Relaxed structures from a DFT study of P on Ti's site in TiN (Fm-3m)

They can include metastable forms and reference structures, such as a clean host or a free molecule. Learned potentials proposed many of the starting structures, and made any amorphous part.

A periodic cell (N64PTi63), relaxed in PBEsol:
128
Lattice="0 8.4076 8.4076 8.4076 0 8.4076 8.4076 8.4076 0" pbc="T T T"
N 8.406 8.409 1.895
N 2.099 2.103 2.101
N 4.202 4.205 2.103
N 6.304 6.308 2.101
Ti 8.405 6.289 2.12
Ti 10.525 8.409 2.121
Ti 4.201 0.002 4.203
N 4.202 2.105 4.203
N 2.101 4.205 4.203
Ti 4.201 4.205 4.203
N 6.302 4.205 4.203
Ti 8.406 4.205 4.203
N 4.202 6.306 4.203
Ti 6.311 6.316 4.195
N 8.405 6.313 4.208
Ti 10.499 6.316 4.195
N 6.309 8.409 4.208
Ti 8.406 8.409 4.216
N 10.502 8.409 4.208
Ti 6.311 10.503 4.195
N 8.405 10.505 4.208
Ti 10.499 10.502 4.195
Ti 6.285 0.001 6.286
N 6.304 2.103 6.306
Ti 8.405 2.122 6.287
N 4.202 4.205 6.304
Ti 6.313 4.198 6.313
N 8.405 4.21 6.311
Ti 10.498 4.198 6.313
N 2.099 6.308 6.306
Ti 4.194 6.316 6.315
N 6.298 6.302 6.3
Ti 8.405 6.303 6.301
N 10.513 6.302 6.3
Ti 12.618 6.316 6.314
N 4.206 8.409 6.311
Ti 6.3 8.409 6.3
N 8.406 8.409 6.299
Ti 10.511 8.409 6.3
N 12.605 8.409 6.311
Ti 4.194 10.502 6.315
N 6.298 10.517 6.3
Ti 8.405 10.515 6.302
N 10.513 10.516 6.3
Ti 12.618 10.502 6.314
Ti 6.313 12.621 6.313
N 8.405 12.609 6.311
Ti 10.498 12.621 6.313
P 8.405 0.001 8.407
N 8.406 1.897 8.407
Ti 6.285 2.122 8.407
Ti 10.526 2.122 8.407
Ti 4.201 4.205 8.407
N 6.309 4.21 8.407
Ti 8.406 4.217 8.407
N 10.502 4.21 8.407
Ti 12.608 4.205 8.407
Ti 2.119 6.289 8.407
N 4.206 6.313 8.407
Ti 6.299 6.303 8.407
N 8.406 6.301 8.407
Ti 10.512 6.303 8.407
N 12.605 6.313 8.407
Ti 14.692 6.289 8.407
N 1.894 8.409 8.407
Ti 4.214 8.409 8.407
N 6.297 8.409 8.407
Ti 8.406 8.41 8.407
N 10.514 8.409 8.407
Ti 12.596 8.409 8.407
N 14.918 8.409 8.407
N 4.206 10.505 8.407
Ti 6.299 10.515 8.407
N 8.406 10.518 8.407
Ti 10.512 10.515 8.407
N 12.605 10.505 8.407
N 6.309 12.609 8.407
Ti 8.406 12.6 8.407
N 10.502 12.609 8.407
N 8.406 14.921 8.407
Ti 8.405 2.122 10.527
Ti 6.313 4.198 10.501
N 8.405 4.21 10.503
Ti 10.498 4.198 10.501
Ti 4.194 6.316 10.5
N 6.298 6.302 10.514
Ti 8.405 6.302 10.513
N 10.513 6.302 10.514
Ti 12.618 6.316 10.5
N 4.206 8.409 10.503
Ti 6.3 8.409 10.514
N 8.406 8.409 10.516
Ti 10.511 8.409 10.514
N 12.605 8.409 10.503
Ti 14.693 8.409 10.528
Ti 4.194 10.502 10.5
N 6.298 10.517 10.515
Ti 8.405 10.516 10.513
N 10.513 10.516 10.514
Ti 12.618 10.503 10.5
N 14.712 10.511 10.509
Ti 6.313 12.621 10.501
N 8.405 12.609 10.503
Ti 10.498 12.621 10.501
N 12.609 12.613 10.51
N 10.507 14.715 10.509
Ti 8.406 4.205 12.611
Ti 6.311 6.316 12.619
N 8.405 6.313 12.607
Ti 10.499 6.316 12.619
N 6.309 8.409 12.607
Ti 8.406 8.409 12.598
N 10.502 8.409 12.607
Ti 12.609 8.409 12.611
Ti 6.312 10.503 12.619
N 8.405 10.505 12.607
Ti 10.499 10.502 12.619
N 12.609 10.512 12.611
N 10.509 12.613 12.611
Ti 12.609 12.613 12.611
N 14.71 12.613 12.611
N 12.609 14.714 12.611
Ti 8.405 6.289 14.694
Ti 10.525 8.409 14.694
N 10.507 10.511 14.713
N 12.609 12.613 14.712
N 14.712 14.715 14.713
N 8.406 8.409 14.919
